Relaxed structures from a DFT study of Si on C's site at the Si core of the Lomer edge dislocation in SiC (F-43m)

They can include metastable forms and reference structures, such as a clean host or a free molecule. Learned potentials proposed many of the starting structures, and made any amorphous part.

The defect in the dipole's cell (C279Si281, charge +2), relaxed in r2SCAN:
560
Lattice="15.3561 -15.482 -1.5404 15.3562 15.482 1.5401 0 0 12.3218" pbc="T T T"
Si 15.295 -13.826 -0.001
C 13.908 -12.652 0
C 16.955 -12.727 -0.001
Si 15.742 -9.396 0.001
Si 18.818 -9.437 0.002
Si 12.735 -9.319 0
Si 9.728 -9.206 0
C 14.275 -8.264 0
C 17.312 -8.304 0.001
C 20.422 -8.335 0.005
C 8.188 -8.193 0
C 11.27 -8.205 0
Si 6.648 -5.164 0
Si 9.727 -5.164 0
Si 12.739 -5.076 0
Si 15.74 -4.996 0.001
Si 18.824 -4.944 0.002
Si 21.967 -4.866 0.002
Si 25.12 -4.866 0.002
C 8.188 -4.176 0
C 5.176 -4.06 0
C 11.2 -4.06 0
C 14.176 -3.917 0.002
C 17.223 -3.864 0.001
C 20.343 -3.788 0.001
C 26.744 -3.788 0.001
C 23.544 -3.687 0.001
Si 7.019 -1.047 0.001
Si 9.356 -1.047 0.001
Si 4.109 -0.729 0.015
Si 12.267 -0.729 0.015
Si 1.091 -0.598 0.001
Si 15.285 -0.598 0.001
Si 18.373 -0.519 0
Si 28.715 -0.519 0
Si 21.557 -0.361 0
Si 25.531 -0.361 0
C 8.186 2.375 1.445
C 15.058 -14.91 1.54
Si 14.067 -11.565 1.54
Si 17.112 -11.634 1.54
C 18.758 -10.56 1.539
C 15.662 -10.49 1.54
C 12.676 -10.373 1.54
Si 8.188 -7.184 1.54
Si 11.272 -7.187 1.54
Si 14.287 -7.197 1.541
Si 17.325 -7.192 1.542
Si 20.431 -7.186 1.545
Si 23.544 -7.182 1.545
C 6.641 -6.175 1.54
C 9.734 -6.175 1.54
C 12.779 -6.119 1.541
C 15.792 -6.086 1.542
C 18.867 -6.072 1.543
C 21.988 -6.027 1.542
Si 8.188 -3.18 1.541
Si 5.244 -3.026 1.542
Si 11.131 -3.026 1.542
Si 14.063 -2.841 1.546
Si 17.109 -2.763 1.541
Si 20.263 -2.662 1.541
Si 26.825 -2.662 1.541
Si 23.544 -2.528 1.541
C 6.769 -2.052 1.54
C 9.606 -2.052 1.541
C 15.48 -1.681 1.542
C 18.569 -1.614 1.541
C 28.519 -1.614 1.541
C 21.777 -1.478 1.541
C 25.311 -1.478 1.541
Si 6.151 1.401 1.524
Si 10.225 1.4 1.524
Si 3.01 1.581 1.538
Si 13.365 1.581 1.538
Si 16.437 1.656 1.54
Si 19.448 1.758 1.54
Si 27.64 1.758 1.54
Si 22.257 2.088 1.54
Si 24.831 2.088 1.54
C 4.758 2.655 1.537
C 11.618 2.655 1.537
C 14.777 2.755 1.54
C 17.823 2.83 1.54
C 20.704 3.051 1.54
C 26.384 3.05 1.54
C 23.544 3.325 1.54
Si 12.914 6.045 1.542
Si 15.99 6.086 1.541
Si 18.997 6.163 1.54
Si 22.003 6.276 1.54
C 8.188 7.129 1.544
C 11.309 7.147 1.545
C 14.419 7.178 1.541
C 17.456 7.218 1.54
C 20.462 7.277 1.54
Si 18.992 10.406 1.54
Si 12.907 10.538 1.542
Si 15.991 10.486 1.542
C 14.509 11.618 1.542
C 17.555 11.565 1.542
C 3.904 -1.785 1.552
C 12.472 -1.786 1.552
Si 6.603 6.002 1.56
Si 9.772 6.002 1.56
Si 15.302 -13.825 3.08
C 13.912 -12.653 3.08
C 16.963 -12.727 3.08
Si 15.744 -9.397 3.08
Si 18.822 -9.441 3.08
Si 12.735 -9.319 3.08
Si 9.728 -9.207 3.08
C 14.277 -8.265 3.08
C 17.315 -8.306 3.08
C 20.431 -8.349 3.08
C 8.188 -8.194 3.08
C 11.27 -8.206 3.08
Si 6.649 -5.165 3.081
Si 9.726 -5.165 3.081
Si 12.738 -5.077 3.081
Si 15.739 -4.996 3.082
Si 18.823 -4.943 3.081
Si 21.967 -4.865 3.081
Si 25.121 -4.865 3.081
C 8.188 -4.176 3.082
C 5.176 -4.061 3.082
C 11.199 -4.061 3.082
C 14.174 -3.917 3.084
C 17.221 -3.863 3.081
C 20.342 -3.787 3.081
C 26.745 -3.788 3.081
C 23.544 -3.687 3.081
Si 7.036 -1.044 3.079
Si 9.339 -1.045 3.08
Si 4.154 -0.697 3.081
Si 12.222 -0.697 3.081
Si 1.107 -0.593 3.08
Si 15.268 -0.593 3.08
Si 18.366 -0.517 3.081
Si 28.722 -0.518 3.08
Si 21.555 -0.361 3.081
Si 25.533 -0.361 3.08
C 5.887 0.371 3.079
C 10.488 0.371 3.079
C 2.788 0.507 3.081
C 13.588 0.507 3.081
C 16.674 0.572 3.081
C 19.767 0.673 3.081
C 27.321 0.673 3.08
C 22.727 1.071 3.08
C 24.361 1.071 3.08
Si 8.187 3.638 3.093
Si 4.891 3.76 3.081
Si 11.485 3.759 3.081
Si 14.619 3.847 3.081
Si 17.664 3.917 3.08
Si 20.612 4.101 3.08
Si 26.476 4.101 3.08
Si 23.544 4.289 3.08
C 6.594 4.792 3.074
C 9.781 4.792 3.074
C 12.973 4.921 3.08
C 16.07 4.992 3.08
C 19.056 5.109 3.08
C 22.014 5.272 3.08
C 25.074 5.272 3.08
Si 11.301 8.296 3.086
Si 14.406 8.289 3.082
Si 17.444 8.285 3.081
Si 20.459 8.295 3.08
C 12.864 9.41 3.083
C 15.939 9.396 3.082
C 18.952 9.363 3.081
C 9.743 9.455 3.083
Si 17.669 12.64 3.086
Si 14.622 12.719 3.082
C 16.252 13.801 3.082
C 15.058 -14.91 4.621
Si 14.067 -11.565 4.621
Si 17.112 -11.634 4.621
C 18.758 -10.56 4.622
C 15.662 -10.49 4.621
C 12.676 -10.373 4.62
Si 8.188 -7.185 4.62
Si 11.272 -7.188 4.62
Si 14.287 -7.198 4.62
Si 17.326 -7.193 4.62
Si 20.431 -7.186 4.616
Si 23.544 -7.182 4.617
C 6.641 -6.176 4.62
C 9.734 -6.176 4.62
C 12.779 -6.12 4.62
C 15.793 -6.088 4.62
C 18.867 -6.072 4.619
C 21.988 -6.027 4.619
Si 8.188 -3.176 4.62
Si 5.248 -3.023 4.62
Si 11.127 -3.023 4.62
Si 14.053 -2.834 4.62
Si 17.106 -2.762 4.621
Si 20.261 -2.661 4.621
Si 26.827 -2.662 4.621
Si 23.544 -2.528 4.621
C 6.768 -2.047 4.62
C 9.607 -2.047 4.62
C 3.921 -1.768 4.62
C 12.454 -1.768 4.62
C 15.473 -1.677 4.621
C 18.565 -1.613 4.621
C 28.522 -1.613 4.621
C 21.775 -1.478 4.621
C 25.313 -1.478 4.621
Si 6.204 1.425 4.62
Si 10.171 1.425 4.62
Si 3.029 1.589 4.621
Si 13.347 1.588 4.621
Si 16.43 1.657 4.621
Si 19.445 1.758 4.621
Si 27.643 1.758 4.621
Si 22.256 2.088 4.62
Si 24.831 2.088 4.62
C 8.187 2.399 4.62
C 4.773 2.656 4.621
C 11.602 2.656 4.621
C 14.769 2.755 4.621
C 17.82 2.829 4.621
C 20.702 3.05 4.62
C 26.385 3.05 4.62
C 23.544 3.325 4.62
Si 6.619 5.969 4.622
Si 9.757 5.969 4.622
Si 12.909 6.041 4.621
Si 15.988 6.084 4.621
Si 18.996 6.163 4.62
Si 22.003 6.275 4.62
C 8.188 7.118 4.621
C 11.3 7.132 4.621
C 14.416 7.175 4.621
C 17.455 7.217 4.62
C 20.461 7.276 4.62
Si 18.993 10.405 4.621
Si 12.909 10.539 4.621
Si 15.992 10.486 4.622
C 14.511 11.619 4.622
C 17.557 11.564 4.624
Si 15.295 -13.826 6.161
C 13.908 -12.652 6.161
C 16.954 -12.727 6.162
Si 15.742 -9.396 6.16
Si 18.818 -9.437 6.159
Si 12.734 -9.319 6.16
Si 9.728 -9.207 6.161
C 14.275 -8.264 6.16
C 17.312 -8.304 6.16
C 20.422 -8.336 6.156
C 8.188 -8.193 6.161
C 11.27 -8.206 6.161
Si 6.649 -5.165 6.16
Si 9.726 -5.165 6.159
Si 12.738 -5.077 6.16
Si 15.739 -4.996 6.159
Si 18.824 -4.944 6.159
Si 21.967 -4.865 6.159
Si 25.121 -4.866 6.159
C 8.188 -4.176 6.159
C 5.176 -4.062 6.159
C 11.199 -4.061 6.159
C 14.174 -3.917 6.157
C 17.221 -3.864 6.16
C 20.342 -3.788 6.16
C 26.745 -3.788 6.16
C 23.544 -3.687 6.16
Si 7.036 -1.045 6.161
Si 9.339 -1.044 6.161
Si 4.154 -0.697 6.159
Si 12.221 -0.697 6.16
Si 1.107 -0.593 6.161
Si 15.268 -0.593 6.161
Si 18.366 -0.518 6.161
Si 28.722 -0.518 6.161
Si 21.555 -0.361 6.161
Si 25.533 -0.361 6.161
C 5.887 0.371 6.161
C 10.488 0.371 6.161
C 2.787 0.507 6.161
C 13.588 0.507 6.161
C 16.674 0.572 6.161
C 19.767 0.673 6.161
C 27.321 0.673 6.161
C 22.727 1.071 6.161
C 24.361 1.071 6.161
Si 8.188 3.635 6.151
Si 4.891 3.76 6.161
Si 11.485 3.759 6.161
Si 14.619 3.847 6.161
Si 17.664 3.917 6.161
Si 20.612 4.101 6.161
Si 26.476 4.101 6.161
Si 23.544 4.289 6.161
C 6.594 4.792 6.168
C 9.781 4.791 6.168
C 12.973 4.921 6.162
C 16.07 4.992 6.161
C 19.056 5.109 6.161
C 22.014 5.272 6.161
C 25.074 5.272 6.16
Si 11.301 8.296 6.157
Si 14.406 8.288 6.16
Si 17.444 8.284 6.16
Si 20.459 8.294 6.16
C 12.864 9.41 6.159
C 15.939 9.394 6.16
C 18.952 9.362 6.16
C 9.744 9.454 6.159
Si 17.678 12.648 6.161
Si 14.626 12.72 6.161
C 16.259 13.805 6.161
C 15.044 -14.913 7.701
Si 14.063 -11.565 7.701
Si 17.102 -11.634 7.701
C 18.751 -10.556 7.702
C 15.657 -10.487 7.701
C 12.673 -10.372 7.701
Si 8.188 -7.183 7.701
Si 11.272 -7.187 7.701
Si 14.287 -7.197 7.701
Si 17.324 -7.191 7.7
Si 20.429 -7.182 7.699
Si 23.544 -7.176 7.698
C 6.641 -6.175 7.7
C 9.734 -6.175 7.7
C 12.779 -6.119 7.7
C 15.791 -6.086 7.7
C 18.866 -6.07 7.7
C 21.987 -6.025 7.7
Si 8.188 -3.18 7.699
Si 5.244 -3.026 7.699
Si 11.131 -3.026 7.699
Si 14.063 -2.842 7.695
Si 17.11 -2.764 7.7
Si 20.263 -2.662 7.701
Si 26.825 -2.663 7.701
Si 23.544 -2.528 7.701
C 6.769 -2.052 7.7
C 9.606 -2.052 7.7
C 3.904 -1.785 7.689
C 12.472 -1.785 7.689
C 15.48 -1.681 7.699
C 18.569 -1.614 7.7
C 28.518 -1.615 7.7
C 21.777 -1.478 7.701
C 25.311 -1.479 7.701
Si 6.151 1.401 7.716
Si 10.224 1.401 7.717
Si 3.01 1.581 7.703
Si 13.365 1.581 7.703
Si 16.437 1.656 7.702
Si 19.448 1.758 7.701
Si 27.64 1.758 7.701
Si 22.257 2.088 7.701
Si 24.831 2.088 7.701
C 4.757 2.655 7.705
C 11.618 2.655 7.705
C 14.777 2.755 7.702
C 17.824 2.83 7.701
C 20.704 3.051 7.701
C 26.384 3.051 7.701
C 23.544 3.325 7.701
Si 6.603 6.001 7.683
Si 9.772 6.001 7.683
Si 12.913 6.044 7.699
Si 15.99 6.085 7.7
Si 18.997 6.163 7.701
Si 22.003 6.276 7.701
C 8.188 7.129 7.699
C 11.309 7.146 7.697
C 14.419 7.177 7.701
C 17.456 7.218 7.701
C 20.462 7.276 7.701
Si 18.993 10.405 7.7
Si 12.908 10.538 7.7
Si 15.992 10.486 7.699
C 14.51 11.618 7.7
C 17.557 11.564 7.697
C 8.188 2.378 7.791
Si 8.187 3.829 9.122
Si 15.281 -13.827 9.241
C 13.899 -12.652 9.241
C 16.928 -12.727 9.241
Si 15.741 -9.395 9.241
Si 18.817 -9.435 9.241
Si 12.734 -9.318 9.241
Si 9.728 -9.206 9.241
C 14.275 -8.263 9.241
C 17.311 -8.303 9.241
C 20.422 -8.334 9.241
C 8.188 -8.192 9.241
C 11.269 -8.205 9.241
Si 6.648 -5.164 9.241
Si 9.727 -5.164 9.241
Si 12.739 -5.076 9.241
Si 15.74 -4.996 9.24
Si 18.824 -4.943 9.241
Si 21.967 -4.865 9.241
Si 25.12 -4.865 9.241
C 8.188 -4.176 9.241
C 5.176 -4.06 9.241
C 11.199 -4.06 9.241
C 14.176 -3.917 9.239
C 17.223 -3.864 9.241
C 20.343 -3.788 9.241
C 26.745 -3.788 9.241
C 23.544 -3.687 9.241
Si 7.019 -1.047 9.239
Si 9.356 -1.047 9.239
Si 4.108 -0.729 9.226
Si 12.267 -0.729 9.226
Si 1.091 -0.598 9.241
Si 15.285 -0.598 9.241
Si 18.373 -0.519 9.241
Si 28.715 -0.519 9.241
Si 21.557 -0.361 9.241
Si 25.531 -0.361 9.241
C 5.783 0.3 9.213
C 10.593 0.3 9.214
C 2.757 0.495 9.24
C 13.618 0.495 9.24
C 16.687 0.569 9.241
C 19.773 0.672 9.241
C 27.315 0.672 9.241
C 22.727 1.071 9.241
C 24.36 1.071 9.241
Si 4.869 3.755 9.24
Si 11.507 3.755 9.24
Si 14.63 3.847 9.241
Si 17.669 3.917 9.241
Si 20.613 4.102 9.241
Si 26.474 4.102 9.241
Si 23.544 4.29 9.241
C 6.571 4.837 9.236
C 9.805 4.836 9.237
C 12.98 4.926 9.242
C 16.075 4.995 9.241
C 19.058 5.11 9.241
C 22.015 5.272 9.241
C 25.073 5.272 9.241
Si 11.303 8.299 9.239
Si 14.407 8.29 9.24
Si 17.445 8.285 9.241
Si 20.459 8.295 9.241
C 12.865 9.411 9.24
C 15.94 9.396 9.24
C 18.953 9.363 9.241
C 9.744 9.457 9.24
Si 17.669 12.64 9.235
Si 14.622 12.718 9.24
C 16.251 13.801 9.239
C 15.044 -14.913 10.782
Si 14.063 -11.565 10.781
Si 17.102 -11.634 10.781
C 18.751 -10.555 10.781
C 15.657 -10.487 10.782
C 12.673 -10.372 10.782
Si 8.188 -7.183 10.781
Si 11.272 -7.187 10.781
Si 14.287 -7.197 10.782
Si 17.324 -7.191 10.782
Si 20.429 -7.182 10.784
Si 23.544 -7.176 10.785
C 6.641 -6.175 10.781
C 9.735 -6.175 10.781
C 12.779 -6.119 10.781
C 15.791 -6.085 10.782
C 18.867 -6.07 10.782
C 21.987 -6.025 10.783
Si 8.188 -3.18 10.781
Si 5.242 -3.024 10.781
Si 11.133 -3.024 10.781
Si 14.065 -2.842 10.781
Si 17.112 -2.765 10.782
Si 20.264 -2.663 10.782
Si 26.824 -2.663 10.782
Si 23.544 -2.528 10.782
C 6.77 -2.048 10.781
C 9.605 -2.048 10.781
C 3.901 -1.785 10.781
C 12.475 -1.785 10.781
C 15.484 -1.683 10.782
C 18.572 -1.615 10.782
C 28.516 -1.615 10.782
C 21.778 -1.479 10.782
C 25.31 -1.479 10.782
Si 5.944 1.286 10.781
Si 10.431 1.286 10.782
Si 2.967 1.577 10.782
Si 13.408 1.576 10.782
Si 16.451 1.655 10.782
Si 19.453 1.757 10.782
Si 27.635 1.758 10.781
Si 8.188 2.075 10.785
Si 22.258 2.088 10.781
Si 24.83 2.088 10.781
C 4.686 2.647 10.782
C 11.689 2.646 10.782
C 14.804 2.755 10.782
C 17.833 2.83 10.782
C 20.706 3.051 10.781
C 26.381 3.051 10.781
C 23.544 3.325 10.781
Si 6.608 6.011 10.782
Si 9.767 6.01 10.782
Si 12.914 6.047 10.782
Si 15.991 6.086 10.782
Si 18.997 6.164 10.781
Si 22.004 6.276 10.781
C 8.188 7.137 10.782
C 11.309 7.148 10.782
C 14.42 7.179 10.782
C 17.457 7.219 10.781
C 20.462 7.277 10.781
Si 18.992 10.406 10.781
Si 12.908 10.538 10.781
Si 15.991 10.486 10.781
C 14.509 11.618 10.781
C 17.555 11.565 10.779
C 5.782 0.299 12.349
C 10.593 0.299 12.349
C 2.757 0.495 12.323
C 13.618 0.495 12.323
C 16.687 0.569 12.322
C 19.773 0.672 12.322
C 27.315 0.672 12.322
C 22.727 1.071 12.322
C 24.36 1.071 12.322
Si 4.869 3.755 12.323
Si 11.507 3.755 12.324
Si 14.629 3.848 12.322
Si 17.669 3.917 12.322
Si 20.613 4.102 12.322
Si 26.474 4.102 12.322
Si 23.544 4.29 12.321
C 6.57 4.837 12.328
C 9.805 4.837 12.328
C 12.98 4.926 12.321
C 16.075 4.995 12.322
C 19.058 5.11 12.322
C 22.015 5.273 12.322
C 25.073 5.273 12.322
Si 11.302 8.3 12.324
Si 14.407 8.29 12.323
Si 17.444 8.285 12.322
Si 20.459 8.295 12.322
C 12.865 9.411 12.323
C 15.94 9.396 12.322
C 18.952 9.363 12.322
C 9.744 9.457 12.323
Si 17.666 12.64 12.322
Si 14.62 12.717 12.322
C 16.247 13.799 12.322
Si 8.187 3.831 12.444
